Relaxed structures from a DFT study of Hf on Co's site at the basal ⟨a⟩ edge dislocation in Co (P63/mmc)

They can include metastable forms and reference structures, such as a clean host or a free molecule. Learned potentials proposed many of the starting structures, and made any amorphous part.

The defect in the dipole's cell (Co743Hf, net moment 1230.4 μB), relaxed in RPBE with the first 506 atoms held:
744
Lattice="39.1538 0 0 0.0682 24.4975 2.1788 0 0 8.7151" pbc="T T T"
Co 9.427 5.296 0.511
Co 12.111 5.293 0.528
Co 4.012 5.225 0.642
Co 6.728 5.303 0.561
Co 14.832 5.261 0.603
Co 38.115 0.956 0.746
Co 1.569 1.085 0.725
Co 4.181 1.202 0.7
Co 14.694 1.227 0.691
Co 6.795 1.272 0.68
Co 9.428 1.291 0.673
Co 12.07 1.279 0.676
Co 25.227 4.828 0.71
Co 27.77 4.785 0.712
Co 30.311 4.782 0.713
Co 32.853 4.818 0.712
Co 22.678 4.904 0.705
Co 35.397 4.888 0.71
Co 20.113 5.01 0.694
Co 37.952 4.985 0.704
Co 1.378 5.101 0.686
Co 17.511 5.135 0.667
Co 35.516 0.841 0.763
Co 5.88 9.446 0.857
Co 10.704 9.447 0.927
Co 8.297 9.457 0.914
Co 13.114 9.45 0.887
Co 8.098 3.301 1.234
Co 10.758 3.294 1.22
Co 2.815 3.167 1.345
Co 16.056 3.208 1.316
Co 5.452 3.277 1.287
Co 13.414 3.287 1.257
Co 31.605 2.765 1.446
Co 34.178 2.823 1.438
Co 36.756 2.914 1.421
Co 0.197 3.033 1.391
Co 18.688 3.068 1.37
Co 26.546 6.84 1.409
Co 29.05 6.818 1.407
Co 31.555 6.834 1.409
Co 24.046 6.899 1.417
Co 34.058 6.886 1.416
Co 21.556 6.989 1.432
Co 36.555 6.968 1.428
Co 39.034 7.077 1.449
Co 31.516 10.929 1.363
Co 33.972 10.98 1.388
Co 36.426 11.074 1.426
Co 36.335 15.195 1.408
Co 19.091 7.109 1.463
Co 2.326 7.209 1.496
Co 16.668 7.256 1.538
Co 38.873 11.199 1.466
Co 2.159 11.333 1.507
Co 16.831 11.371 1.524
Co 38.774 15.333 1.453
Co 2.073 15.455 1.482
Co 4.541 15.55 1.504
Co 7.018 15.61 1.521
Co 9.498 15.634 1.53
Co 11.977 15.621 1.527
Co 14.454 15.571 1.511
Co 4.726 7.351 1.606
Co 4.603 11.448 1.552
Co 7.053 11.51 1.598
Co 9.497 11.519 1.625
Co 11.937 11.513 1.614
Co 14.385 11.471 1.573
Co 7.105 7.394 1.748
Co 14.284 7.38 1.679
Co 9.499 7.357 1.81
Co 11.901 7.366 1.789
Co 8.084 5.301 2.708
Co 10.768 5.293 2.689
Co 13.466 5.29 2.739
Co 2.685 5.163 2.847
Co 16.184 5.202 2.819
Co 5.364 5.279 2.782
Co 24.104 8.946 2.848
Co 26.58 8.887 2.831
Co 29.059 8.865 2.824
Co 31.539 8.88 2.83
Co 34.017 8.931 2.846
Co 33.962 13.03 2.791
Co 36.408 13.135 2.837
Co 36.248 17.255 2.838
Co 36.815 0.895 2.934
Co 0.264 1.021 2.915
Co 2.875 1.147 2.892
Co 5.487 1.244 2.867
Co 16.001 1.18 2.883
Co 8.109 1.286 2.854
Co 10.75 1.288 2.852
Co 13.384 1.26 2.861
Co 26.499 4.802 2.89
Co 29.041 4.779 2.891
Co 31.582 4.795 2.891
Co 34.124 4.849 2.89
Co 23.953 4.862 2.887
Co 36.673 4.933 2.886
Co 0.084 5.042 2.875
Co 21.398 4.954 2.88
Co 18.818 5.07 2.862
Co 21.639 9.041 2.872
Co 36.488 9.019 2.867
Co 38.945 9.135 2.894
Co 19.189 9.169 2.905
Co 2.234 9.27 2.934
Co 38.848 13.268 2.879
Co 2.138 13.397 2.919
Co 16.854 13.429 2.932
Co 38.682 17.392 2.898
Co 2 17.507 2.923
Co 4.494 17.596 2.936
Co 14.507 17.618 2.94
Co 6.996 17.656 2.944
Co 9.501 17.681 2.947
Co 12.005 17.668 2.946
Co 1.774 21.559 2.94
Co 4.356 21.657 2.92
Co 6.929 21.723 2.91
Co 12.077 21.736 2.91
Co 14.652 21.68 2.919
Co 9.502 21.751 2.907
Co 34.22 0.796 2.95
Co 16.754 9.315 2.956
Co 4.665 9.403 2.997
Co 14.325 9.43 3.032
Co 4.591 13.5 2.958
Co 14.402 13.522 2.971
Co 7.047 13.562 2.987
Co 9.499 13.581 2.998
Co 11.949 13.57 2.994
Co 35.703 21.3 3.024
Co 38.328 21.434 2.974
Co 9.501 9.449 3.107
Co 7.091 9.462 3.068
Co 11.908 9.45 3.091
Co 6.774 3.299 3.437
Co 9.428 3.297 3.399
Co 12.088 3.293 3.412
Co 1.503 3.099 3.549
Co 17.375 3.14 3.523
Co 4.133 3.23 3.496
Co 14.736 3.26 3.465
Co 32.892 2.789 3.622
Co 35.466 2.864 3.609
Co 38.051 2.971 3.586
Co 27.798 6.824 3.586
Co 30.302 6.821 3.586
Co 22.799 6.94 3.602
Co 25.295 6.865 3.591
Co 32.807 6.855 3.591
Co 35.308 6.923 3.6
Co 20.319 7.046 3.622
Co 37.798 7.02 3.615
Co 1.109 7.141 3.646
Co 32.744 10.949 3.552
Co 35.2 11.022 3.585
Co 37.65 11.134 3.625
Co 35.12 15.127 3.555
Co 37.553 15.265 3.612
Co 0.845 15.397 3.647
Co 3.142 19.59 3.646
Co 5.689 19.667 3.643
Co 8.231 19.712 3.642
Co 10.772 19.718 3.642
Co 13.314 19.685 3.644
Co 36.955 23.383 3.635
Co 0.411 23.512 3.613
Co 3.012 23.633 3.595
Co 5.606 23.722 3.579
Co 13.402 23.739 3.573
Co 15.998 23.662 3.589
Co 8.2 23.768 3.565
Co 10.802 23.773 3.561
Co 17.873 7.18 3.671
Co 3.531 7.281 3.721
Co 0.939 11.266 3.665
Co 18.051 11.304 3.68
Co 3.38 11.396 3.708
Co 15.61 11.429 3.727
Co 3.305 15.506 3.672
Co 15.69 15.533 3.68
Co 5.779 15.585 3.692
Co 8.258 15.627 3.706
Co 10.738 15.632 3.709
Co 13.216 15.601 3.699
Co 37.147 19.369 3.677
Co 0.583 19.487 3.654
Co 34.343 23.275 3.661
Co 15.473 7.331 3.782
Co 5.828 11.487 3.755
Co 8.277 11.519 3.794
Co 10.717 11.517 3.803
Co 13.16 11.499 3.775
Co 5.916 7.396 3.861
Co 13.095 7.382 3.925
Co 8.299 7.373 3.97
Co 10.701 7.354 3.988
Co 6.728 5.302 4.919
Co 9.427 5.296 4.868
Co 12.111 5.294 4.886
Co 14.694 1.227 5.049
Co 6.795 1.272 5.037
Co 9.428 1.291 5.031
Co 12.07 1.279 5.034
Co 1.378 5.101 5.043
Co 17.511 5.135 5.024
Co 4.011 5.226 4.999
Co 14.831 5.261 4.96
Co 25.342 8.911 5.017
Co 27.82 8.871 5.004
Co 30.299 8.868 5.004
Co 32.779 8.901 5.016
Co 22.87 8.989 5.038
Co 35.254 8.971 5.035
Co 35.186 13.076 4.993
Co 37.628 13.2 5.037
Co 35.048 17.182 4.961
Co 35.516 0.841 5.121
Co 38.115 0.956 5.104
Co 1.569 1.085 5.083
Co 4.181 1.202 5.058
Co 25.227 4.828 5.067
Co 27.77 4.785 5.07
Co 30.311 4.782 5.07
Co 32.853 4.818 5.07
Co 22.678 4.904 5.063
Co 35.397 4.888 5.068
Co 20.113 5.01 5.052
Co 37.952 4.985 5.061
Co 20.412 9.102 5.065
Co 37.719 9.074 5.058
Co 1.014 9.201 5.09
Co 17.97 9.241 5.106
Co 3.45 9.34 5.14
Co 0.915 13.334 5.078
Co 3.363 13.453 5.117
Co 15.628 13.481 5.131
Co 37.459 17.326 5.054
Co 0.76 17.452 5.092
Co 3.245 17.555 5.109
Co 5.744 17.63 5.119
Co 13.257 17.647 5.123
Co 8.248 17.673 5.125
Co 10.753 17.679 5.126
Co 0.477 21.499 5.134
Co 3.067 21.612 5.108
Co 5.642 21.695 5.093
Co 8.215 21.742 5.087
Co 10.789 21.749 5.087
Co 13.364 21.713 5.092
Co 5.88 9.446 5.214
Co 15.539 9.382 5.171
Co 13.114 9.45 5.245
Co 5.819 13.536 5.153
Co 8.274 13.576 5.174
Co 10.724 13.579 5.176
Co 13.175 13.552 5.164
Co 37.018 21.367 5.176
Co 10.704 9.447 5.285
Co 8.297 9.457 5.272
Co 5.452 3.278 5.645
Co 8.099 3.301 5.591
Co 10.759 3.294 5.577
Co 13.414 3.287 5.615
Co 0.197 3.033 5.748
Co 18.688 3.068 5.727
Co 2.815 3.167 5.703
Co 16.056 3.208 5.674
Co 31.516 10.929 5.72
Co 33.972 10.98 5.746
Co 6.902 23.75 5.75
Co 9.5 23.775 5.739
Co 12.103 23.761 5.744
Co 31.605 2.765 5.803
Co 34.178 2.823 5.795
Co 36.756 2.914 5.778
Co 26.546 6.84 5.767
Co 29.05 6.818 5.765
Co 31.555 6.834 5.767
Co 24.046 6.899 5.774
Co 34.058 6.886 5.774
Co 21.556 6.989 5.789
Co 36.555 6.968 5.786
Co 19.091 7.109 5.82
Co 39.034 7.077 5.806
Co 36.426 11.074 5.784
Co 38.873 11.199 5.823
Co 36.335 15.195 5.766
Co 38.774 15.333 5.81
Co 2.073 15.455 5.839
Co 38.447 19.429 5.842
Co 1.865 19.542 5.828
Co 4.416 19.633 5.823
Co 6.96 19.694 5.821
Co 9.501 19.72 5.82
Co 12.043 19.706 5.822
Co 14.587 19.655 5.824
Co 35.649 23.324 5.827
Co 38.261 23.447 5.803
Co 1.712 23.575 5.783
Co 4.309 23.683 5.766
Co 14.7 23.706 5.76
Co 2.326 7.209 5.854
Co 16.668 7.256 5.895
Co 2.159 11.333 5.865
Co 4.603 11.448 5.91
Co 16.831 11.371 5.882
Co 14.385 11.471 5.93
Co 4.541 15.55 5.861
Co 7.018 15.61 5.879
Co 9.498 15.634 5.888
Co 11.977 15.621 5.884
Co 14.454 15.571 5.869
Co 35.831 19.305 5.878
Co 4.726 7.352 5.964
Co 14.284 7.38 6.036
Co 7.053 11.51 5.956
Co 9.497 11.519 5.982
Co 11.937 11.513 5.972
Co 7.105 7.393 6.106
Co 11.901 7.366 6.147
Co 9.498 7.357 6.167
Co 10.768 5.293 7.047
Co 5.364 5.28 7.14
Co 8.084 5.301 7.065
Co 13.467 5.29 7.097
Co 33.962 13.03 7.148
Co 2.875 1.147 7.249
Co 5.487 1.244 7.225
Co 16.001 1.18 7.24
Co 8.109 1.286 7.211
Co 10.75 1.288 7.21
Co 13.385 1.26 7.218
Co 26.499 4.802 7.247
Co 29.041 4.779 7.249
Co 31.582 4.795 7.249
Co 34.124 4.849 7.248
Co 23.953 4.862 7.244
Co 36.673 4.933 7.244
Co 0.084 5.042 7.233
Co 21.398 4.954 7.237
Co 18.818 5.07 7.22
Co 2.685 5.163 7.205
Co 16.184 5.202 7.176
Co 24.104 8.946 7.205
Co 26.58 8.887 7.188
Co 29.059 8.865 7.181
Co 31.539 8.88 7.188
Co 34.017 8.931 7.204
Co 21.639 9.041 7.229
Co 36.488 9.019 7.225
Co 36.408 13.135 7.194
Co 38.848 13.268 7.237
Co 36.248 17.255 7.195
Co 34.22 0.796 7.308
Co 36.815 0.895 7.292
Co 0.264 1.021 7.273
Co 38.945 9.135 7.252
Co 19.189 9.169 7.262
Co 2.234 9.27 7.291
Co 16.754 9.314 7.314
Co 2.138 13.397 7.276
Co 16.854 13.429 7.289
Co 4.591 13.5 7.315
Co 14.402 13.522 7.328
Co 7.047 13.562 7.345
Co 38.682 17.392 7.256
Co 2 17.507 7.28
Co 4.494 17.596 7.293
Co 14.507 17.618 7.297
Co 6.996 17.656 7.302
Co 9.501 17.681 7.305
Co 12.005 17.668 7.304
Co 38.328 21.434 7.332
Co 1.774 21.558 7.298
Co 4.356 21.658 7.278
Co 6.929 21.723 7.268
Co 12.077 21.736 7.267
Co 14.652 21.68 7.276
Co 9.502 21.751 7.265
Co 4.665 9.403 7.354
Co 14.325 9.43 7.389
Co 7.091 9.461 7.426
Co 11.908 9.45 7.449
Co 9.499 13.581 7.356
Co 11.949 13.57 7.351
Co 35.703 21.3 7.382
Co 9.501 9.449 7.464
Co 6.773 3.299 7.794
Co 9.428 3.296 7.756
Co 12.088 3.293 7.769
Co 14.736 3.26 7.823
Co 38.051 2.971 7.944
Co 1.503 3.099 7.906
Co 17.375 3.14 7.881
Co 4.133 3.23 7.853
Co 27.798 6.824 7.944
Co 30.302 6.821 7.944
Co 25.295 6.865 7.948
Co 32.807 6.855 7.948
Co 32.744 10.949 7.909
Co 35.2 11.022 7.943
Co 35.12 15.127 7.912
Co 5.605 23.722 7.937
Co 13.402 23.739 7.93
Co 15.998 23.662 7.947
Co 8.2 23.768 7.922
Co 10.802 23.773 7.919
Co 32.892 2.789 7.979
Co 35.466 2.864 7.967
Co 22.799 6.94 7.959
Co 35.308 6.923 7.958
Co 20.319 7.046 7.98
Co 37.798 7.02 7.973
Co 1.109 7.141 8.003
Co 17.873 7.18 8.028
Co 37.65 11.134 7.982
Co 0.939 11.266 8.022
Co 18.051 11.304 8.037
Co 37.553 15.265 7.969
Co 0.845 15.397 8.005
Co 3.305 15.506 8.03
Co 15.69 15.532 8.037
Co 5.779 15.585 8.049
Co 37.147 19.368 8.035
Co 0.583 19.487 8.012
Co 3.142 19.59 8.003
Co 5.689 19.667 8
Co 8.231 19.712 7.999
Co 10.772 19.718 8
Co 13.314 19.685 8.001
Co 34.343 23.275 8.018
Co 36.955 23.383 7.993
Co 0.411 23.512 7.971
Co 3.012 23.633 7.953
Co 3.531 7.281 8.078
Co 15.473 7.33 8.139
Co 3.38 11.396 8.066
Co 15.61 11.429 8.085
Co 5.828 11.487 8.112
Co 13.16 11.5 8.132
Co 8.258 15.627 8.063
Co 10.738 15.632 8.067
Co 13.216 15.601 8.056
Co 5.916 7.397 8.218
Co 8.276 11.519 8.152
Co 10.717 11.517 8.16
Co 8.298 7.372 8.327
Co 10.701 7.354 8.346
Co 13.095 7.382 8.282
Co 35.186 13.076 9.35
Co 35.048 17.182 9.318
Co 25.342 8.911 9.374
Co 27.82 8.871 9.362
Co 30.299 8.868 9.361
Co 32.779 8.901 9.373
Co 22.87 8.989 9.395
Co 35.254 8.971 9.392
Co 20.412 9.102 9.423
Co 37.719 9.074 9.416
Co 1.014 9.201 9.448
Co 37.628 13.2 9.395
Co 0.915 13.334 9.435
Co 37.459 17.326 9.411
Co 0.76 17.452 9.449
Co 5.642 21.695 9.45
Co 8.215 21.742 9.444
Co 10.789 21.749 9.444
Co 13.364 21.713 9.449
Co 17.97 9.241 9.464
Co 3.45 9.34 9.498
Co 15.539 9.382 9.529
Co 3.363 13.453 9.475
Co 5.819 13.536 9.511
Co 15.628 13.481 9.489
Co 8.274 13.576 9.531
Co 10.724 13.579 9.534
Co 13.175 13.551 9.521
Co 3.245 17.555 9.466
Co 5.744 17.63 9.477
Co 13.257 17.647 9.48
Co 8.248 17.673 9.482
Co 10.753 17.679 9.484
Co 37.018 21.367 9.533
Co 0.477 21.499 9.492
Co 3.066 21.612 9.465
Co 1.712 23.575 10.14
Co 4.309 23.683 10.124
Co 6.902 23.75 10.108
Co 14.7 23.706 10.117
Co 9.5 23.776 10.097
Co 12.103 23.761 10.102
Co 35.831 19.305 10.236
Co 38.447 19.429 10.2
Co 1.865 19.542 10.185
Co 4.416 19.632 10.18
Co 6.96 19.694 10.178
Co 9.501 19.72 10.178
Co 12.043 19.706 10.179
Co 14.587 19.655 10.181
Co 35.649 23.324 10.184
Co 38.261 23.447 10.16
Co 19.925 0.988 0.743
Co 17.308 1.122 0.717
Co 27.733 0.748 0.798
Co 30.333 0.733 0.793
Co 25.128 0.771 0.78
Co 32.927 0.765 0.779
Co 22.53 0.873 0.765
Co 33.904 15.073 1.34
Co 23.883 2.838 1.434
Co 26.456 2.775 1.445
Co 29.035 2.755 1.448
Co 21.294 2.942 1.409
Co 26.616 10.931 1.364
Co 29.066 10.916 1.357
Co 24.16 10.989 1.39
Co 21.709 11.092 1.433
Co 21.815 15.218 1.412
Co 19.268 11.233 1.478
Co 19.375 15.363 1.458
Co 16.922 15.483 1.488
Co 26.681 17.097 2.594
Co 29.08 17.139 2.554
Co 31.477 17.103 2.595
Co 26.628 12.975 2.749
Co 29.07 12.978 2.728
Co 31.512 12.98 2.749
Co 24.261 17.008 2.738
Co 33.855 17.12 2.716
Co 24.178 13.027 2.795
Co 21.73 13.147 2.835
Co 21.903 17.292 2.839
Co 21.227 0.922 2.929
Co 18.615 1.056 2.908
Co 19.295 13.3 2.886
Co 19.466 17.42 2.898
Co 16.996 17.534 2.924
Co 17.229 21.589 2.933
Co 26.426 0.749 2.974
Co 29.035 0.731 2.974
Co 31.633 0.743 2.964
Co 23.834 0.813 2.955
Co 22.492 21.294 3.017
Co 19.83 21.468 2.965
Co 27.755 21.206 3.123
Co 30.433 21.203 3.115
Co 33.074 21.208 3.072
Co 25.12 21.295 3.169
Co 27.872 15.043 3.434
Co 30.278 15.039 3.439
Co 27.843 10.918 3.538
Co 30.29 10.919 3.537
Co 25.462 15.029 3.487
Co 32.692 15.039 3.486
Co 25.17 2.804 3.619
Co 27.746 2.757 3.624
Co 30.321 2.756 3.626
Co 22.59 2.884 3.6
Co 19.995 3.001 3.569
Co 22.932 11.036 3.591
Co 25.388 10.955 3.554
Co 20.487 11.159 3.635
Co 23.011 15.109 3.567
Co 20.593 15.295 3.615
Co 15.856 19.616 3.646
Co 21.212 23.405 3.627
Co 18.598 23.547 3.605
Co 18.149 15.427 3.653
Co 34.502 19.245 3.73
Co 20.986 19.397 3.67
Co 18.408 19.518 3.651
Co 26.481 23.248 3.681
Co 29.11 23.213 3.685
Co 31.738 23.223 3.68
Co 23.818 23.303 3.663
Co 23.62 19.218 3.811
Co 31.799 19.192 3.809
Co 26.535 19.198 3.916
Co 29.143 19.199 3.86
Co 27.879 17.129 4.735
Co 30.283 17.126 4.743
Co 25.472 17.138 4.794
Co 32.668 17.095 4.827
Co 27.85 12.978 4.912
Co 30.29 12.977 4.914
Co 32.737 12.997 4.947
Co 25.402 12.998 4.951
Co 22.954 13.084 5
Co 20.513 13.225 5.039
Co 23.085 17.16 4.977
Co 30.337 0.733 5.147
Co 25.13 0.778 5.139
Co 32.929 0.766 5.136
Co 22.526 0.866 5.119
Co 19.919 0.991 5.096
Co 17.307 1.123 5.074
Co 18.075 13.367 5.087
Co 20.684 17.352 5.055
Co 18.233 17.481 5.092
Co 15.752 17.579 5.111
Co 18.521 21.533 5.123
Co 15.937 21.64 5.102
Co 27.734 0.737 5.154
Co 34.391 21.245 5.225
Co 21.133 21.399 5.159
Co 23.778 21.245 5.271
Co 26.452 21.218 5.335
Co 29.114 21.214 5.296
Co 31.76 21.2 5.274
Co 26.665 15.035 5.622
Co 29.073 15.048 5.612
Co 31.483 15.033 5.636
Co 26.616 10.93 5.72
Co 29.066 10.917 5.715
Co 24.161 10.987 5.747
Co 24.245 15.083 5.694
Co 33.905 15.072 5.699
Co 23.881 2.837 5.79
Co 26.458 2.774 5.802
Co 29.034 2.754 5.803
Co 21.294 2.942 5.765
Co 21.709 11.095 5.792
Co 19.268 11.232 5.836
Co 21.804 15.204 5.776
Co 19.372 15.361 5.816
Co 16.921 15.483 5.846
Co 19.685 19.46 5.835
Co 17.128 19.571 5.826
Co 25.143 23.241 5.845
Co 22.516 23.352 5.818
Co 19.901 23.481 5.793
Co 17.295 23.61 5.776
Co 33.152 19.204 5.948
Co 22.267 19.318 5.864
Co 27.793 23.228 5.859
Co 30.428 23.217 5.862
Co 33.044 23.243 5.851
Co 25.067 19.23 5.968
Co 27.83 19.201 6.025
Co 30.466 19.198 6.019
Co 26.672 17.104 6.92
Co 29.075 17.144 6.915
Co 31.476 17.106 6.951
Co 24.172 13.03 7.149
Co 26.635 12.979 7.102
Co 29.071 12.98 7.088
Co 31.513 12.98 7.106
Co 33.855 17.119 7.075
Co 24.297 17.151 7.066
Co 21.731 13.153 7.2
Co 19.295 13.299 7.242
Co 21.896 17.272 7.2
Co 26.429 0.746 7.324
Co 29.04 0.74 7.329
Co 31.634 0.747 7.322
Co 23.829 0.81 7.306
Co 21.222 0.933 7.286
Co 18.614 1.059 7.265
Co 19.466 17.421 7.257
Co 16.995 17.534 7.282
Co 19.815 21.474 7.317
Co 17.226 21.59 7.29
Co 33.076 21.21 7.429
Co 22.417 21.342 7.365
Co 25.116 21.181 7.522
Co 27.811 21.217 7.475
Co 30.444 21.21 7.468
Co 25.456 15.004 7.814
Co 30.278 15.04 7.795
Co 32.692 15.04 7.843
Co 27.869 15.055 7.797
Co 19.993 3.004 7.928
Co 27.842 10.918 7.895
Co 30.291 10.919 7.894
Co 22.934 11.034 7.947
Co 25.389 10.954 7.908
Co 23.031 15.146 7.912
Co 25.17 2.799 7.976
Co 27.745 2.758 7.982
Co 30.322 2.758 7.984
Co 22.591 2.884 7.958
Co 20.488 11.161 7.992
Co 20.595 15.289 7.977
Co 18.15 15.426 8.011
Co 23.548 19.263 7.998
Co 20.965 19.398 8.023
Co 18.404 19.518 8.008
Co 15.855 19.616 8.004
Co 26.465 23.236 8.017
Co 29.11 23.221 8.045
Co 31.739 23.226 8.038
Co 23.83 23.302 7.995
Co 21.205 23.418 7.987
Co 18.595 23.55 7.963
Co 26.548 19.19 8.108
Co 34.503 19.245 8.086
Co 29.149 19.213 8.208
Co 31.799 19.195 8.166
Co 25.496 16.969 9.135
Co 30.275 17.123 9.098
Co 27.859 17.175 9.102
Co 32.663 17.098 9.184
Co 25.406 12.989 9.304
Co 27.853 12.974 9.268
Co 30.29 12.978 9.272
Co 32.737 12.997 9.305
Co 22.949 13.085 9.349
Co 23.111 17.198 9.318
Co 20.513 13.228 9.399
Co 18.075 13.367 9.445
Co 20.691 17.352 9.412
Co 18.235 17.481 9.45
Co 15.752 17.578 9.469
Co 21.112 21.41 9.522
Co 18.519 21.534 9.483
Co 15.937 21.64 9.46
Co 31.762 21.2 9.633
Co 34.392 21.246 9.583
Co 26.536 21.301 9.619
Co 23.691 21.359 9.551
Co 29.132 21.225 9.658
Co 24.238 15.045 10.047
Co 26.671 15.021 9.996
Co 31.482 15.033 9.994
Co 29.072 15.052 9.963
Co 17.294 23.611 10.134
Co 22.235 19.327 10.214
Co 19.685 19.46 10.194
Co 17.127 19.57 10.184
Co 25.145 23.235 10.207
Co 30.434 23.225 10.222
Co 33.046 23.244 10.209
Co 27.81 23.251 10.23
Co 22.499 23.372 10.189
Co 19.896 23.487 10.154
Hf 25.063 19.237 10.297
Co 33.158 19.204 10.305
Co 27.9 19.215 10.399
Co 30.469 19.196 10.375
